Relaxed point defects in Mg3Ni20B6 (Fm-3m)

Each is one defect in a periodic cell, named by the atoms that it adds and removes. Nearby atoms may have rearranged, and its site needn't be the most stable one. Unless it was free, the lattice is the bulk crystal's, which may come from another functional.

One interstitial N atom (B6Mg3NNi20), relaxed in r2SCAN with the lattice free:
30
Lattice="-5.2632 5.3597 0 5.2632 0 5.2632 5.2632 0 -5.2632" pbc="T T T"
Ni 1.824 3.506 -5.25
Ni 5.283 1.746 -3.365
Ni 0.02 3.506 -3.446
Ni 1.822 5.301 -3.449
Mg 2.652 2.656 -2.618
B 0.02 5.329 -2.395
Ni 5.283 3.506 -1.79
Ni 3.482 5.301 -1.788
Ni 4.081 1.229 -1.189
Ni 6.485 1.229 -1.189
Ni -1.214 4.182 -1.221
Ni 1.255 4.182 -1.221
Ni 1.905 1.746 0.013
Ni 8.662 1.746 0.013
N 0.02 1.802 0.013
B 5.283 2.44 0.013
B 0.02 3.216 0.013
Ni 3.48 3.506 0.013
Mg 5.283 5.187 0.013
B -2.388 5.329 0.013
B 2.428 5.329 0.013
Ni 4.081 1.229 1.215
Ni 6.485 1.229 1.215
Ni -1.214 4.182 1.248
Ni 1.255 4.182 1.248
Ni 3.482 5.301 1.815
B 0.02 5.329 2.422
Mg 2.652 2.656 2.645
Ni 5.283 1.746 3.392
Ni 1.822 5.301 3.475
